Relaxed structures: P6/mmm YSi2(11-20) on I4122 CdAs2(100)

4 cells of YSi2(11-20) on 3 of CdAs2(100), with [0001] along [010]; the film is strained by +0.6% and +0.1% in the plane and −0.1% along its normal. The learned potential PET-MAD placed the film on the substrate, for up to three pairs of terminations. DFT then relaxed up to 6 Å on each side of the interface, with the rest of the substrate held and the rest of the film rigid, and the same atoms of each slab alone.

The interface (72 As, 36 Cd, 48 Si and 24 Y atoms), relaxed in r2SCAN+rVV10:
180
Lattice="0 7.9968 0 -14.1025 0 0 0 0 50.4" pbc="T T F"
Cd -14.021 0.507 7.587
Cd -9.32 0.507 7.587
Cd -4.62 0.507 7.587
As -12.112 2.208 7.675
As -7.411 2.208 7.675
As -2.71 2.208 7.675
As -13.511 3.607 9.114
As -8.81 3.607 9.114
As -4.109 3.607 9.114
As -11.251 0.548 9.287
As -6.551 0.548 9.287
As -1.85 0.548 9.287
As -9.939 2.097 10.683
As -5.238 2.097 10.683
As -0.537 2.097 10.683
Cd -11.802 4.062 11.101
Cd -7.101 4.062 11.101
Cd -2.4 4.062 11.101
Cd -13.014 0.09 11.365
Cd -8.313 0.09 11.365
Cd -3.612 0.09 11.365
As -9.995 5.995 11.726
As -5.295 5.995 11.726
As -0.594 5.995 11.726
As -13.515 4.482 13.224
As -8.814 4.482 13.224
As -4.113 4.482 13.224
As -11.165 7.513 13.224
As -6.464 7.513 13.224
As -1.763 7.513 13.224
As -12.34 5.998 14.739
As -7.639 5.998 14.739
As -2.938 5.998 14.739
Cd -9.402 0 15.223
Cd -4.701 0 15.223
Cd 0 0 15.223
Cd -10.577 3.998 15.223
Cd -5.876 3.998 15.223
Cd -1.175 3.998 15.223
As -12.34 1.999 15.707
As -7.639 1.999 15.707
As -2.938 1.999 15.707
As -11.165 0.484 17.222
As -6.464 0.484 17.222
As -1.763 0.484 17.222
As -13.515 3.514 17.222
As -8.814 3.514 17.222
As -4.113 3.514 17.222
As -9.989 1.999 18.738
As -5.288 1.999 18.738
As -0.588 1.999 18.738
Cd -12.927 0 19.221
Cd -8.226 0 19.221
Cd -3.526 0 19.221
Cd -11.752 3.998 19.221
Cd -7.051 3.998 19.221
Cd -2.35 3.998 19.221
As -9.989 5.998 19.705
As -5.288 5.998 19.705
As -0.588 5.998 19.705
As -13.515 4.482 21.221
As -8.814 4.482 21.221
As -4.113 4.482 21.221
As -11.165 7.513 21.221
As -6.464 7.513 21.221
As -1.763 7.513 21.221
As -12.34 5.998 22.736
As -7.639 5.998 22.736
As -2.938 5.998 22.736
Cd -9.402 0 23.22
Cd -4.701 0 23.22
Cd 0 0 23.22
Cd -10.577 3.998 23.22
Cd -5.876 3.998 23.22
Cd -1.175 3.998 23.22
As -12.34 1.999 23.704
As -7.639 1.999 23.704
As -2.938 1.999 23.704
As -11.165 0.484 25.219
As -6.464 0.484 25.219
As -1.763 0.484 25.219
As -13.515 3.514 25.219
As -8.814 3.514 25.219
As -4.113 3.514 25.219
As -9.989 1.992 26.735
As -5.258 1.979 26.734
As -0.601 2.013 26.728
Cd -6.893 4.071 27.067
Cd -2.303 4.114 27.112
Cd -11.828 4.002 27.202
Cd -12.877 7.994 27.239
Cd -8.146 0.054 27.366
Cd -3.422 0.085 27.382
As -10.039 6.026 27.36
As -5.188 6.071 27.775
As -0.64 6.148 27.819
As -8.824 4.477 28.832
As -13.677 4.394 29.152
As -4.052 4.445 29.192
As -11.023 7.447 29.162
As -6.418 7.5 29.347
As -1.693 7.676 29.484
Cd -13.113 1.441 30.005
Cd -10.671 3.141 30.224
As -11.972 5.601 30.405
As -7.849 5.913 30.5
As -2.545 5.724 30.712
Cd -5.806 4.137 31.096
Si -12.993 6.276 32.519
Si -5.948 2.025 32.646
Si -3.493 2.209 32.643
Si -13.006 2.257 32.644
Si -10.605 2.144 32.68
Si -3.621 6.497 32.684
Y -1.137 0.231 32.824
Y -1.14 4.224 32.808
Si -10.612 6.155 32.781
Si -5.942 6.411 32.76
Y -8.347 0.142 32.859
Y -8.33 4.274 32.962
Y -11.828 0.207 34.722
Si -7.098 2.239 34.725
Si -2.389 2.237 34.727
Si -0.015 2.185 34.743
Y -11.836 4.224 34.735
Y -4.742 4.24 34.73
Si -2.365 6.199 34.677
Si -0.009 6.222 34.719
Y -4.722 0.277 34.83
Si -9.479 2.221 34.764
Si -9.473 6.24 34.84
Si -7.081 6.231 34.792
Si -3.557 6.207 36.726
Y -8.279 0.243 36.783
Y -1.244 0.216 36.778
Si -12.976 2.213 36.773
Si -10.659 2.217 36.766
Si -5.92 2.25 36.753
Si -3.591 2.247 36.76
Y -8.295 4.222 36.782
Y -1.227 4.226 36.765
Si -13.021 6.228 36.767
Si -10.701 6.221 36.807
Si -5.885 6.23 36.797
Y -11.814 0.23 38.759
Y -4.763 0.23 38.759
Si -9.452 2.232 38.769
Si -7.127 2.226 38.77
Si -2.401 2.232 38.769
Si -0.076 2.226 38.77
Y -11.814 4.228 38.759
Y -4.763 4.228 38.759
Si -9.452 6.23 38.769
Si -7.127 6.224 38.77
Si -2.401 6.23 38.769
Si -0.076 6.224 38.77
Y -8.29 0.228 40.814
Y -1.238 0.228 40.814
Si -13.019 2.232 40.782
Si -10.61 2.227 40.783
Si -5.967 2.232 40.782
Si -3.559 2.227 40.783
Y -8.29 4.226 40.814
Y -1.238 4.226 40.814
Si -13.019 6.23 40.782
Si -10.61 6.225 40.783
Si -5.967 6.23 40.782
Si -3.559 6.225 40.783
Y -11.818 0.23 42.591
Y -4.766 0.23 42.591
Y -11.818 4.228 42.591
Y -4.766 4.228 42.591
Si -9.515 2.223 42.862
Si -7.067 2.228 42.864
Si -2.463 2.223 42.862
Si -0.015 2.228 42.864
Si -9.515 6.221 42.862
Si -7.067 6.226 42.864
Si -2.463 6.221 42.862
Si -0.015 6.226 42.864

The strained slab of P6/mmm YSi2(11-20) alone (48 Si and 24 Y atoms), relaxed in r2SCAN+rVV10:
72
Lattice="0 7.9968 0 -14.1025 0 0 0 0 24" pbc="T T F"
Si -13.019 2.209 6.906
Si -10.597 2.207 6.906
Si -5.968 2.21 6.906
Si -3.546 2.208 6.905
Si -13.019 6.208 6.906
Si -10.597 6.206 6.906
Si -5.968 6.208 6.906
Si -3.546 6.206 6.905
Y -8.282 0.21 7.169
Y -1.232 0.21 7.169
Y -8.283 4.208 7.169
Y -1.231 4.208 7.169
Y -11.809 0.21 9.004
Y -4.758 0.21 9.003
Si -9.478 2.209 8.987
Si -7.088 2.208 8.987
Si -2.427 2.21 8.987
Si -0.037 2.208 8.987
Y -11.809 4.208 9.003
Y -4.758 4.208 9.004
Si -9.478 6.208 8.987
Si -7.088 6.206 8.987
Si -2.427 6.208 8.987
Si -0.037 6.206 8.987
Y -8.285 0.21 11.006
Y -1.233 0.21 11.006
Si -12.97 2.21 11.003
Si -10.651 2.207 11.001
Si -5.919 2.21 11.002
Si -3.6 2.207 11.001
Y -8.284 4.208 11.006
Y -1.234 4.208 11.006
Si -12.97 6.208 11.003
Si -10.651 6.205 11.001
Si -5.919 6.208 11.003
Si -3.6 6.206 11.001
Y -11.81 0.21 12.988
Y -4.759 0.21 12.988
Si -9.448 2.212 12.997
Si -7.123 2.206 12.998
Si -2.397 2.212 12.997
Si -0.072 2.206 12.998
Y -11.81 4.208 12.988
Y -4.759 4.208 12.988
Si -9.448 6.21 12.997
Si -7.123 6.205 12.998
Si -2.397 6.21 12.997
Si -0.072 6.205 12.998
Y -8.286 0.208 15.042
Y -1.235 0.208 15.042
Si -13.015 2.212 15.011
Si -10.606 2.207 15.012
Si -5.963 2.212 15.011
Si -3.555 2.207 15.012
Y -8.286 4.206 15.042
Y -1.235 4.206 15.042
Si -13.015 6.21 15.011
Si -10.606 6.205 15.012
Si -5.963 6.21 15.011
Si -3.555 6.205 15.012
Y -11.814 0.21 16.819
Y -4.763 0.21 16.819
Y -11.814 4.208 16.819
Y -4.763 4.208 16.819
Si -9.511 2.203 17.09
Si -7.063 2.208 17.092
Si -2.459 2.203 17.09
Si -0.012 2.208 17.092
Si -9.511 6.202 17.09
Si -7.063 6.206 17.092
Si -2.459 6.202 17.09
Si -0.012 6.206 17.092
